Relaxed structures from a DFT study of Si2H6 adsorbed on bare C54-TiSi2(001)

They can include metastable forms and reference structures, such as a clean host or a free molecule. Learned potentials proposed many of the starting structures, and made any amorphous part.

A slab (6 H, 66 Si and 32 Ti atoms), relaxed in r2SCAN+rVV10 with the first 48 atoms held:
104
Lattice="12.5473 0 0 -1.763 12.492 0 0 0 27" pbc="T T F"
Si 4.962 0.254 5
Ti 2.242 0.781 5
Si 12.07 1.307 5
Si 9.447 1.816 5
Ti 6.727 2.342 5
Si 4.008 2.869 5
Si 1.384 3.377 5
Ti 11.212 3.904 5
Si 8.493 4.43 5
Si 5.869 4.939 5
Ti 3.15 5.465 5
Si 0.43 5.992 5
Si 10.354 6.5 5
Ti 7.635 7.027 5
Si 4.915 7.553 5
Si 2.292 8.062 5
Ti -0.428 8.588 5
Si 9.4 9.115 5
Si 6.776 9.623 5
Ti 4.057 10.15 5
Si 1.337 10.676 5
Si -1.286 11.184 5
Ti 8.542 11.711 5
Si 5.822 12.238 5
Ti 0 0 7.127
Si 9.828 0.527 7.127
Si 7.204 1.035 7.127
Ti 4.485 1.562 7.127
Si 1.765 2.088 7.127
Si 11.689 2.596 7.127
Ti 8.97 3.123 7.127
Si 6.25 3.65 7.127
Si 3.627 4.158 7.127
Ti 0.907 4.684 7.127
Si 10.735 5.211 7.127
Si 8.112 5.719 7.127
Ti 5.392 6.246 7.127
Si 2.673 6.773 7.127
Si 0.049 7.281 7.127
Ti 9.877 7.808 7.127
Si 7.157 8.334 7.127
Si 4.534 8.842 7.127
Ti 1.815 9.369 7.127
Si -0.905 9.896 7.127
Si 9.019 10.404 7.127
Ti 6.299 10.931 7.127
Si 3.58 11.457 7.127
Si 0.956 11.965 7.127
Ti 6.263 0.013 9.247
Ti 2.673 3.122 9.242
Ti -0.859 6.243 9.243
Si 3.542 0.579 9.289
Si 0.909 1.07 9.256
Ti 10.753 1.565 9.307
Si 8.034 2.082 9.257
Si 5.425 2.59 9.322
Si -0.052 3.688 9.285
Si 9.901 4.182 9.296
Ti 7.177 4.687 9.339
Si 4.48 5.162 9.272
Si 1.857 5.676 9.284
Si 8.927 6.748 9.278
Si 6.314 7.3 9.295
Ti 3.6 7.815 9.331
Si 0.91 8.311 9.255
Si 10.816 8.788 9.285
Ti 8.1 9.37 9.292
Si 5.357 9.936 9.294
Si 2.718 10.44 9.256
Ti 0.013 10.932 9.34
Si 9.867 11.448 9.26
Si 7.229 11.954 9.259
Si 11.271 0.105 11.377
Ti 8.561 0.776 11.387
Si 5.881 1.237 11.444
Si 3.164 1.89 11.425
Ti 0.403 2.386 11.402
Si 10.214 2.949 11.388
Si 2.248 4.369 11.42
Si -0.432 5.002 11.416
Si 4.105 6.317 11.358
Ti 1.406 6.989 11.39
Si 11.227 7.478 11.438
Si 8.642 7.981 11.376
Ti 5.79 8.608 11.426
Si 3.09 9.334 11.369
Si 0.536 9.432 11.376
Ti 10.382 10.123 11.368
Si 7.523 10.751 11.373
Ti 2.216 11.77 11.402
Si -0.493 12.438 11.375
Si 7.669 3.243 11.46
Ti 4.996 3.904 11.547
Ti 9.376 5.462 11.538
Si 6.701 6.195 11.524
Si 4.938 11.269 11.459
H 5.53 4.172 13.327
Si 7.208 4.663 13.291
H 8.859 5.263 13.326
H 5.673 8.793 13.336
Si 6.248 7.312 13.625
H 5.152 6.728 14.446
H 7.432 7.622 14.477
H 7.287 4.442 14.761

A slab (6 H, 66 Si and 32 Ti atoms), relaxed in r2SCAN+rVV10 with the first 48 atoms held:
104
Lattice="12.5473 0 0 -1.763 12.492 0 0 0 27" pbc="T T F"
Si 4.962 0.254 5
Ti 2.242 0.781 5
Si 12.07 1.307 5
Si 9.447 1.816 5
Ti 6.727 2.342 5
Si 4.008 2.869 5
Si 1.384 3.377 5
Ti 11.212 3.904 5
Si 8.493 4.43 5
Si 5.869 4.939 5
Ti 3.15 5.465 5
Si 0.43 5.992 5
Si 10.354 6.5 5
Ti 7.635 7.027 5
Si 4.915 7.553 5
Si 2.292 8.062 5
Ti -0.428 8.588 5
Si 9.4 9.115 5
Si 6.776 9.623 5
Ti 4.057 10.15 5
Si 1.337 10.676 5
Si -1.286 11.184 5
Ti 8.542 11.711 5
Si 5.822 12.238 5
Ti 0 0 7.127
Si 9.828 0.527 7.127
Si 7.204 1.035 7.127
Ti 4.485 1.562 7.127
Si 1.765 2.088 7.127
Si 11.689 2.596 7.127
Ti 8.97 3.123 7.127
Si 6.25 3.65 7.127
Si 3.627 4.158 7.127
Ti 0.907 4.684 7.127
Si 10.735 5.211 7.127
Si 8.112 5.719 7.127
Ti 5.392 6.246 7.127
Si 2.673 6.773 7.127
Si 0.049 7.281 7.127
Ti 9.877 7.808 7.127
Si 7.157 8.334 7.127
Si 4.534 8.842 7.127
Ti 1.815 9.369 7.127
Si -0.905 9.896 7.127
Si 9.019 10.404 7.127
Ti 6.299 10.931 7.127
Si 3.58 11.457 7.127
Si 0.956 11.965 7.127
Ti 7.171 4.69 9.236
Si 1.806 5.771 9.248
Ti 3.603 7.808 9.229
Si 5.401 9.844 9.248
Ti 0.036 10.925 9.236
Si 3.586 0.496 9.252
Si 0.933 0.963 9.314
Si 8.037 2.16 9.313
Si 5.384 2.627 9.252
Ti 2.696 3.128 9.348
Si 0.005 3.633 9.268
Si 9.908 4.119 9.289
Si 4.447 5.27 9.282
Ti -0.885 6.265 9.303
Si 8.961 6.739 9.259
Si 6.335 7.234 9.285
Si 0.872 8.381 9.285
Si 10.793 8.876 9.259
Ti 8.091 9.35 9.303
Si 2.759 10.345 9.282
Si 9.846 11.497 9.289
Si 7.201 11.982 9.268
Ti 4.511 12.487 9.349
Ti 10.759 1.562 9.463
Ti 8.372 0.793 11.393
Si 3.236 1.573 11.376
Si 5.734 1.551 11.376
Ti 0.598 2.331 11.393
Ti 4.814 3.949 11.376
Si 2.154 4.684 11.365
Si -0.386 4.793 11.353
Ti 9.479 5.424 11.385
Si 6.705 5.874 11.436
Si 4.022 6.612 11.432
Ti 1.286 7.087 11.392
Si 11.128 7.726 11.376
Si 8.626 7.89 11.376
Ti 5.921 8.528 11.392
Si 3.184 9.004 11.432
Si 0.502 9.741 11.436
Ti 10.275 10.191 11.385
Si 7.593 10.823 11.353
Si 5.053 10.931 11.365
Ti 2.392 11.667 11.376
Si 7.548 3.489 11.464
Si -0.341 12.125 11.464
Si 11.04 0.198 11.739
Si 10.477 2.926 11.739
H 8.153 0.66 13.294
H 0.816 2.464 13.294
Si 9.649 0.307 13.687
Si 11.868 2.818 13.686
H -0.571 4.202 14.235
H 7.778 11.416 14.238
H 9.715 1.234 14.846
H 11.801 1.893 14.846

A slab (6 H, 66 Si and 32 Ti atoms), relaxed in r2SCAN+rVV10 with the first 48 atoms held:
104
Lattice="12.5473 0 0 -1.763 12.492 0 0 0 27" pbc="T T F"
Si 4.962 0.254 5
Ti 2.242 0.781 5
Si 12.07 1.307 5
Si 9.447 1.816 5
Ti 6.727 2.342 5
Si 4.008 2.869 5
Si 1.384 3.377 5
Ti 11.212 3.904 5
Si 8.493 4.43 5
Si 5.869 4.939 5
Ti 3.15 5.465 5
Si 0.43 5.992 5
Si 10.354 6.5 5
Ti 7.635 7.027 5
Si 4.915 7.553 5
Si 2.292 8.062 5
Ti -0.428 8.588 5
Si 9.4 9.115 5
Si 6.776 9.623 5
Ti 4.057 10.15 5
Si 1.337 10.676 5
Si -1.286 11.184 5
Ti 8.542 11.711 5
Si 5.822 12.238 5
Ti 0 0 7.127
Si 9.828 0.527 7.127
Si 7.204 1.035 7.127
Ti 4.485 1.562 7.127
Si 1.765 2.088 7.127
Si 11.689 2.596 7.127
Ti 8.97 3.123 7.127
Si 6.25 3.65 7.127
Si 3.627 4.158 7.127
Ti 0.907 4.684 7.127
Si 10.735 5.211 7.127
Si 8.112 5.719 7.127
Ti 5.392 6.246 7.127
Si 2.673 6.773 7.127
Si 0.049 7.281 7.127
Ti 9.877 7.808 7.127
Si 7.157 8.334 7.127
Si 4.534 8.842 7.127
Ti 1.815 9.369 7.127
Si -0.905 9.896 7.127
Si 9.019 10.404 7.127
Ti 6.299 10.931 7.127
Si 3.58 11.457 7.127
Si 0.956 11.965 7.127
Ti 11.662 6.249 9.238
Ti 8.105 9.354 9.232
Si 9.888 11.4 9.244
Si 0.904 1.035 9.263
Ti 10.754 1.566 9.341
Si 8.05 2.119 9.294
Si 5.411 2.595 9.299
Ti 2.695 3.129 9.271
Si -0.044 3.706 9.278
Si 9.867 4.22 9.253
Ti 7.182 4.702 9.275
Si 4.472 5.181 9.268
Si 1.852 5.674 9.277
Si 8.929 6.811 9.279
Si 6.324 7.294 9.256
Ti 3.61 7.795 9.337
Si 0.907 8.293 9.253
Si 10.829 8.79 9.28
Si 5.37 9.909 9.265
Si 2.734 10.422 9.274
Ti 0.03 10.921 9.328
Si 7.238 11.899 9.293
Ti 6.279 0.017 9.362
Si 3.557 0.581 9.352
Ti 8.68 0.751 11.399
Ti 0.228 2.331 11.365
Si 10.179 3.127 11.388
Si 7.688 3.365 11.418
Si 2.057 4.366 11.407
Si -0.502 5.04 11.446
Ti 9.353 5.545 11.41
Si 6.675 6.107 11.366
Si 4.149 6.326 11.384
Ti 1.418 6.974 11.389
Si 11.26 7.442 11.448
Si 8.513 8.162 11.437
Ti 5.801 8.581 11.39
Si 3.066 9.269 11.389
Si 0.54 9.412 11.371
Ti 10.409 10.078 11.387
Si 5.177 11.121 11.379
Si -0.536 12.39 11.401
Si 9.511 12.472 11.364
Si 6.179 1.388 11.541
Si 2.784 1.906 11.48
Ti 4.957 3.857 11.464
Si 7.709 10.511 11.476
Ti 2.192 11.701 11.455
Si 4.439 1.656 13.108
H 2.355 12.466 13.147
H 4.818 3.314 13.236
H 8.892 0.585 13.36
Si 7.354 0.819 13.62
H 5.166 12.145 14.441
H 7.342 2.036 14.481
H 4.318 1.624 14.586

A slab (6 H, 66 Si and 32 Ti atoms), relaxed in rev-vdW-DF2 with the first 48 atoms held:
104
Lattice="12.6175 0 0 -1.7729 12.5619 0 0 0 27.1512" pbc="T T F"
Si 4.99 0.255 5.028
Ti 2.255 0.785 5.028
Si 12.138 1.314 5.028
Si 9.5 1.826 5.028
Ti 6.765 2.355 5.028
Si 4.03 2.885 5.028
Si 1.392 3.396 5.028
Ti 11.275 3.926 5.028
Si 8.541 4.455 5.028
Si 5.902 4.967 5.028
Ti 3.168 5.496 5.028
Si 0.432 6.026 5.028
Si 10.412 6.536 5.028
Ti 7.678 7.066 5.028
Si 4.942 7.595 5.028
Si 2.305 8.107 5.028
Ti -0.43 8.636 5.028
Si 9.453 9.166 5.028
Si 6.814 9.677 5.028
Ti 4.08 10.207 5.028
Si 1.344 10.736 5.028
Si -1.293 11.247 5.028
Ti 8.59 11.777 5.028
Si 5.855 12.306 5.028
Ti 0 0 7.167
Si 9.883 0.53 7.167
Si 7.244 1.041 7.167
Ti 4.51 1.571 7.167
Si 1.775 2.1 7.167
Si 11.755 2.611 7.167
Ti 9.02 3.141 7.167
Si 6.285 3.67 7.167
Si 3.647 4.181 7.167
Ti 0.912 4.71 7.167
Si 10.795 5.24 7.167
Si 8.157 5.751 7.167
Ti 5.422 6.281 7.167
Si 2.688 6.811 7.167
Si 0.049 7.322 7.167
Ti 9.932 7.852 7.167
Si 7.197 8.381 7.167
Si 4.559 8.892 7.167
Ti 1.825 9.421 7.167
Si -0.91 9.951 7.167
Si 9.069 10.462 7.167
Ti 6.334 10.992 7.167
Si 3.6 11.521 7.167
Si 0.961 12.032 7.167
Ti 6.307 0.004 9.342
Si 3.582 0.525 9.312
Si 0.94 1.009 9.337
Ti 10.819 1.573 9.3
Si 8.099 2.089 9.297
Si 5.42 2.634 9.342
Si -0.016 3.651 9.307
Si 4.495 5.234 9.334
Si 1.829 5.752 9.313
Si 9.009 6.781 9.323
Si 6.337 7.335 9.324
Si 0.887 8.434 9.328
Si 10.843 8.911 9.314
Si 5.401 9.956 9.322
Si 2.747 10.469 9.315
Ti 0.014 11 9.301
Si 9.909 11.554 9.335
Si 7.261 12.026 9.301
Ti 2.686 3.14 9.363
Si 9.959 4.154 9.375
Ti 7.223 4.715 9.396
Ti -0.867 6.285 9.38
Ti 3.605 7.858 9.352
Ti 8.137 9.425 9.352
Ti 8.536 0.765 11.425
Si 5.851 1.421 11.45
Si 3.252 1.715 11.434
Ti 0.513 2.333 11.445
Si -0.408 4.78 11.438
Si 4.12 6.437 11.442
Ti 1.308 7.095 11.415
Si 8.666 7.982 11.432
Si 3.084 9.27 11.434
Si 7.601 10.852 11.432
Si 11.29 0.317 11.474
Si 10.318 2.789 11.515
Si 7.724 3.269 11.511
Si 2.18 4.608 11.454
Si 11.221 7.759 11.45
Ti 5.878 8.632 11.461
Si 0.459 9.754 11.502
Ti 10.35 10.243 11.453
Si 5.03 11.146 11.473
Ti 2.31 11.791 11.461
Si -0.419 12.237 11.506
Ti 4.992 3.958 11.561
Ti 9.446 5.473 11.563
Si 6.759 6.196 11.59
H 5.59 4.169 13.343
Si 7.316 4.678 13.343
H 9.005 5.263 13.383
H 5.76 8.859 13.376
Si 6.317 7.368 13.682
H 5.225 6.786 14.527
H 7.53 7.655 14.518
H 7.363 4.47 14.827

A slab (6 H, 66 Si and 32 Ti atoms), relaxed in vdW-DF2 with the first 48 atoms held:
104
Lattice="12.8861 0 0 -1.8106 12.8293 0 0 0 27.729" pbc="T T F"
Si 5.096 0.261 5.135
Ti 2.303 0.802 5.135
Si 12.396 1.342 5.135
Si 9.702 1.865 5.135
Ti 6.909 2.405 5.135
Si 4.116 2.946 5.135
Si 1.421 3.468 5.135
Ti 11.515 4.009 5.135
Si 8.722 4.55 5.135
Si 6.028 5.072 5.135
Ti 3.235 5.613 5.135
Si 0.442 6.154 5.135
Si 10.634 6.676 5.135
Ti 7.841 7.217 5.135
Si 5.048 7.757 5.135
Si 2.354 8.28 5.135
Ti -0.44 8.82 5.135
Si 9.654 9.361 5.135
Si 6.959 9.883 5.135
Ti 4.166 10.424 5.135
Si 1.373 10.964 5.135
Si -1.321 11.486 5.135
Ti 8.773 12.027 5.135
Si 5.979 12.568 5.135
Ti 0 0 7.319
Si 10.093 0.541 7.319
Si 7.399 1.063 7.319
Ti 4.606 1.604 7.319
Si 1.813 2.144 7.319
Si 12.005 2.666 7.319
Ti 9.212 3.207 7.319
Si 6.419 3.749 7.319
Si 3.725 4.27 7.319
Ti 0.931 4.811 7.319
Si 11.025 5.352 7.319
Si 8.331 5.873 7.319
Ti 5.538 6.415 7.319
Si 2.745 6.956 7.319
Si 0.05 7.478 7.319
Ti 10.144 8.019 7.319
Si 7.35 8.559 7.319
Si 4.656 9.081 7.319
Ti 1.864 9.622 7.319
Si -0.929 10.163 7.319
Si 9.262 10.685 7.319
Ti 6.469 11.226 7.319
Si 3.677 11.766 7.319
Si 0.982 12.288 7.319
Si 11.11 9.088 9.412
Si 5.561 10.148 9.421
Ti 6.468 0.007 9.518
Si 3.782 0.5 9.483
Si 0.888 1.061 9.516
Ti 11.081 1.573 9.539
Si 8.268 2.159 9.451
Si -0.043 3.818 9.492
Si 10.128 4.287 9.519
Si 4.431 5.289 9.496
Ti 11.96 6.431 9.503
Si 6.607 7.553 9.519
Si 0.867 8.632 9.517
Ti 8.348 9.606 9.539
Si 2.849 10.579 9.49
Ti 0.037 11.253 9.495
Si 7.437 12.257 9.485
Si 5.551 2.603 9.56
Ti 2.719 3.201 9.629
Ti 7.276 4.866 9.557
Si 1.927 5.866 9.617
Si 9.074 6.914 9.622
Ti 3.764 7.948 9.562
Si 10.197 11.768 9.584
Si 2.369 0.692 11.449
Si 5.572 6.532 11.427
Ti 8.971 0.9 11.561
Ti 0.391 2.427 11.628
Si 10.514 3.051 11.612
Ti 10.836 10.272 11.584
Si 7.786 11.162 11.638
Ti 2.647 11.928 11.572
Si 7.899 3.356 11.656
Ti 5.164 3.982 11.675
Si -0.609 4.93 11.657
Ti 1.109 7.309 11.652
Ti 5.704 9.149 11.718
Si 2.995 9.257 11.729
Si 0.672 9.985 11.691
Ti 9.575 5.473 11.841
Si 9.321 8.152 11.757
Si 9.934 12.755 11.825
Si 6.176 1.447 11.879
Si 1.849 4.841 11.991
Si 5.248 12.09 12.112
Si 11.538 7.152 12.298
Si 2.939 2.873 12.494
Si 7.429 7.263 12.964
H 6.125 4.585 13.387
Si 7.703 4.937 13.631
H 9.455 5.201 13.674
H 5.617 9.553 13.823
Si 6.599 8.701 14.629
H 7.738 4.547 15.064
H 7.53 9.668 15.257
H 5.753 8.05 15.657

A slab (6 H, 66 Si and 32 Ti atoms), relaxed in optB88-vdW with the first 48 atoms held:
104
Lattice="12.6778 0 0 -1.7814 12.6219 0 0 0 27.2808" pbc="T T F"
Si 5.014 0.257 5.052
Ti 2.265 0.789 5.052
Si 12.195 1.321 5.052
Si 9.545 1.835 5.052
Ti 6.797 2.366 5.052
Si 4.05 2.899 5.052
Si 1.398 3.412 5.052
Ti 11.329 3.945 5.052
Si 8.581 4.476 5.052
Si 5.93 4.99 5.052
Ti 3.183 5.522 5.052
Si 0.434 6.054 5.052
Si 10.462 6.568 5.052
Ti 7.714 7.1 5.052
Si 4.966 7.632 5.052
Si 2.316 8.146 5.052
Ti -0.433 8.677 5.052
Si 9.498 9.21 5.052
Si 6.847 9.723 5.052
Ti 4.099 10.256 5.052
Si 1.351 10.787 5.052
Si -1.299 11.3 5.052
Ti 8.631 11.833 5.052
Si 5.883 12.365 5.052
Ti 0 0 7.201
Si 9.93 0.532 7.201
Si 7.279 1.046 7.201
Ti 4.532 1.578 7.201
Si 1.783 2.11 7.201
Si 11.811 2.623 7.201
Ti 9.063 3.156 7.201
Si 6.315 3.688 7.201
Si 3.665 4.201 7.201
Ti 0.916 4.733 7.201
Si 10.847 5.265 7.201
Si 8.196 5.779 7.201
Ti 5.448 6.311 7.201
Si 2.701 6.843 7.201
Si 0.049 7.357 7.201
Ti 9.98 7.889 7.201
Si 7.231 8.421 7.201
Si 4.581 8.934 7.201
Ti 1.834 9.466 7.201
Si -0.914 9.999 7.201
Si 9.113 10.512 7.201
Ti 6.364 11.045 7.201
Si 3.617 11.576 7.201
Si 0.966 12.089 7.201
Ti 6.329 0.013 9.335
Si 0.91 1.075 9.348
Si 8.129 2.106 9.337
Ti 2.697 3.156 9.334
Ti -0.866 6.306 9.328
Si 0.93 8.403 9.347
Si 2.736 10.542 9.35
Si 9.982 11.565 9.35
Si 7.3 12.068 9.349
Si 3.588 0.589 9.378
Ti 10.868 1.578 9.407
Si 5.472 2.615 9.414
Si -0.049 3.734 9.374
Si 9.997 4.221 9.389
Ti 7.248 4.736 9.444
Si 4.535 5.224 9.366
Si 1.871 5.731 9.371
Si 9.02 6.816 9.367
Si 6.374 7.378 9.386
Ti 3.638 7.897 9.423
Si 10.921 8.872 9.371
Ti 8.185 9.465 9.389
Si 5.417 10.042 9.378
Ti 0.013 11.047 9.436
Ti 10.497 10.221 11.446
Si 11.392 0.076 11.495
Ti 8.651 0.784 11.457
Si 3.222 1.907 11.542
Ti 0.405 2.411 11.48
Si 10.31 2.983 11.501
Si 2.248 4.429 11.531
Si -0.439 5.064 11.537
Si 4.143 6.381 11.468
Ti 1.416 7.065 11.471
Si 8.753 8.051 11.482
Ti 5.837 8.708 11.514
Si 3.114 9.428 11.487
Si 0.542 9.529 11.491
Si 7.581 10.862 11.495
Ti 2.247 11.891 11.486
Si -0.491 12.581 11.493
Si 5.942 1.256 11.554
Si 7.753 3.254 11.58
Ti 5.039 3.95 11.633
Ti 9.478 5.519 11.627
Si 11.343 7.539 11.557
Si 4.998 11.379 11.568
Si 6.771 6.277 11.691
H 5.588 4.181 13.426
Si 7.277 4.673 13.4
H 8.953 5.266 13.415
H 5.729 8.914 13.449
Si 6.296 7.449 13.764
H 5.205 6.856 14.591
H 7.49 7.749 14.61
H 7.347 4.5 14.883

A slab (6 H, 66 Si and 32 Ti atoms), relaxed in RPBE with the first 48 atoms held:
104
Lattice="12.7079 0 0 -1.7856 12.6519 0 0 0 27.3456" pbc="T T F"
Si 5.026 0.257 5.064
Ti 2.271 0.791 5.064
Si 12.225 1.324 5.064
Si 9.568 1.839 5.064
Ti 6.813 2.372 5.064
Si 4.059 2.906 5.064
Si 1.402 3.42 5.064
Ti 11.355 3.954 5.064
Si 8.602 4.487 5.064
Si 5.944 5.002 5.064
Ti 3.19 5.535 5.064
Si 0.435 6.069 5.064
Si 10.486 6.583 5.064
Ti 7.733 7.117 5.064
Si 4.978 7.65 5.064
Si 2.321 8.165 5.064
Ti -0.433 8.698 5.064
Si 9.52 9.232 5.064
Si 6.863 9.746 5.064
Ti 4.109 10.28 5.064
Si 1.354 10.813 5.064
Si -1.302 11.327 5.064
Ti 8.651 11.861 5.064
Si 5.896 12.395 5.064
Ti 0 0 7.218
Si 9.954 0.534 7.218
Si 7.296 1.048 7.218
Ti 4.542 1.582 7.218
Si 1.788 2.115 7.218
Si 11.839 2.629 7.218
Ti 9.085 3.163 7.218
Si 6.33 3.697 7.218
Si 3.673 4.211 7.218
Ti 0.919 4.744 7.218
Si 10.872 5.278 7.218
Si 8.216 5.792 7.218
Ti 5.461 6.326 7.218
Si 2.707 6.86 7.218
Si 0.05 7.374 7.218
Ti 10.003 7.908 7.218
Si 7.249 8.441 7.218
Si 4.592 8.955 7.218
Ti 1.838 9.489 7.218
Si -0.917 10.023 7.218
Si 9.134 10.537 7.218
Ti 6.38 11.071 7.218
Si 3.626 11.604 7.218
Si 0.968 12.118 7.218
Ti 6.354 0.004 9.411
Si 3.604 0.526 9.376
Si 0.951 1.014 9.408
Ti 10.898 1.583 9.363
Si 8.153 2.106 9.364
Si 5.462 2.656 9.407
Ti 2.705 3.162 9.431
Si -0.016 3.673 9.373
Si 10.038 4.184 9.444
Si 4.522 5.269 9.401
Si 1.845 5.797 9.379
Ti -0.873 6.33 9.448
Si 9.07 6.825 9.39
Si 6.389 7.386 9.398
Ti 3.631 7.915 9.418
Si 0.886 8.497 9.399
Si 10.921 8.979 9.378
Ti 8.194 9.492 9.421
Si 5.437 10.023 9.39
Si 2.772 10.544 9.38
Ti 0.014 11.079 9.361
Si 9.975 11.637 9.405
Si 7.316 12.114 9.365
Ti 7.275 4.75 9.464
Si 11.38 0.314 11.547
Ti 8.598 0.774 11.504
Si 5.885 1.447 11.522
Si 3.275 1.711 11.507
Ti 0.516 2.346 11.531
Si 2.194 4.654 11.527
Si -0.402 4.802 11.513
Si 4.161 6.48 11.513
Ti 1.314 7.148 11.498
Si 11.3 7.83 11.522
Si 8.73 8.029 11.506
Si 3.086 9.34 11.508
Ti 10.425 10.318 11.538
Si 7.656 10.949 11.504
Si 5.07 11.209 11.545
Ti 2.327 11.873 11.542
Si 10.391 2.814 11.584
Si 7.785 3.29 11.592
Ti 5.923 8.694 11.558
Si 0.455 9.836 11.585
Si -0.42 12.314 11.59
Ti 5.031 3.99 11.651
Ti 9.513 5.508 11.657
Si 6.807 6.245 11.688
H 5.648 4.19 13.444
Si 7.365 4.704 13.436
H 9.058 5.276 13.484
H 5.802 8.911 13.496
Si 6.359 7.418 13.801
H 5.262 6.848 14.649
H 7.554 7.72 14.661
H 7.42 4.48 14.921

The free adsorbate (6 H and 2 Si atoms), relaxed in optB88-vdW:
8
pbc="F F F"
Si -0.324 0.709 0.873
H -0.706 2.043 0.34
H -1.489 0.137 1.598
H 0.793 0.887 1.837
Si 0.324 -0.709 -0.873
H -0.793 -0.885 -1.837
H 0.705 -2.044 -0.341
H 1.489 -0.138 -1.597

A slab (6 H, 66 Si and 32 Ti atoms), relaxed in rev-vdW-DF2 with the first 48 atoms held:
104
Lattice="12.6175 0 0 -1.7729 12.5619 0 0 0 27.1512" pbc="T T F"
Si 4.99 0.255 5.028
Ti 2.255 0.785 5.028
Si 12.138 1.314 5.028
Si 9.5 1.826 5.028
Ti 6.765 2.355 5.028
Si 4.03 2.885 5.028
Si 1.392 3.396 5.028
Ti 11.275 3.926 5.028
Si 8.541 4.455 5.028
Si 5.902 4.967 5.028
Ti 3.168 5.496 5.028
Si 0.432 6.026 5.028
Si 10.412 6.536 5.028
Ti 7.678 7.066 5.028
Si 4.942 7.595 5.028
Si 2.305 8.107 5.028
Ti -0.43 8.636 5.028
Si 9.453 9.166 5.028
Si 6.814 9.677 5.028
Ti 4.08 10.207 5.028
Si 1.344 10.736 5.028
Si -1.293 11.247 5.028
Ti 8.59 11.777 5.028
Si 5.855 12.306 5.028
Ti 0 0 7.167
Si 9.883 0.53 7.167
Si 7.244 1.041 7.167
Ti 4.51 1.571 7.167
Si 1.775 2.1 7.167
Si 11.755 2.611 7.167
Ti 9.02 3.141 7.167
Si 6.285 3.67 7.167
Si 3.647 4.181 7.167
Ti 0.912 4.71 7.167
Si 10.795 5.24 7.167
Si 8.157 5.751 7.167
Ti 5.422 6.281 7.167
Si 2.688 6.811 7.167
Si 0.049 7.322 7.167
Ti 9.932 7.852 7.167
Si 7.197 8.381 7.167
Si 4.559 8.892 7.167
Ti 1.825 9.421 7.167
Si -0.91 9.951 7.167
Si 9.069 10.462 7.167
Ti 6.334 10.992 7.167
Si 3.6 11.521 7.167
Si 0.961 12.032 7.167
Si 0.901 1.034 9.314
Si 8.105 2.131 9.343
Si 5.432 2.608 9.349
Ti 2.711 3.149 9.32
Si -0.037 3.72 9.322
Si 9.922 4.233 9.307
Ti 7.223 4.727 9.321
Si 4.502 5.215 9.32
Si 1.854 5.71 9.327
Ti 11.729 6.284 9.293
Si 8.987 6.847 9.331
Si 6.352 7.329 9.31
Si 0.916 8.349 9.306
Si 10.883 8.843 9.33
Ti 8.149 9.407 9.285
Si 5.409 9.963 9.318
Si 2.745 10.479 9.324
Si 9.945 11.471 9.298
Si 7.276 11.971 9.336
Ti 6.316 0.017 9.414
Si 3.594 0.584 9.408
Ti 10.816 1.574 9.388
Ti 3.63 7.839 9.381
Ti 0.031 10.984 9.369
Si 11.349 0.008 11.431
Ti 8.72 0.752 11.449
Ti 0.248 2.346 11.416
Si 6.716 6.125 11.435
Ti 1.418 7.024 11.441
Ti 5.839 8.624 11.443
Si 0.537 9.491 11.436
Ti 10.463 10.145 11.443
Si 2.811 1.926 11.533
Si 10.227 3.112 11.454
Si 7.71 3.391 11.485
Ti 4.985 3.88 11.517
Si 2.101 4.412 11.479
Si -0.49 5.042 11.499
Ti 9.409 5.564 11.461
Si 4.162 6.372 11.452
Si 11.304 7.494 11.511
Si 8.572 8.208 11.505
Si 3.086 9.304 11.454
Si 7.74 10.591 11.533
Si 5.166 11.173 11.452
Ti 2.214 11.76 11.511
Si -0.51 12.447 11.469
Si 6.204 1.379 11.606
Si 4.46 1.675 13.175
H 2.352 12.539 13.208
H 4.849 3.348 13.299
H 8.962 0.602 13.409
Si 7.415 0.825 13.69
H 7.4 2.06 14.542
H 5.242 12.217 14.534
H 4.338 1.642 14.663
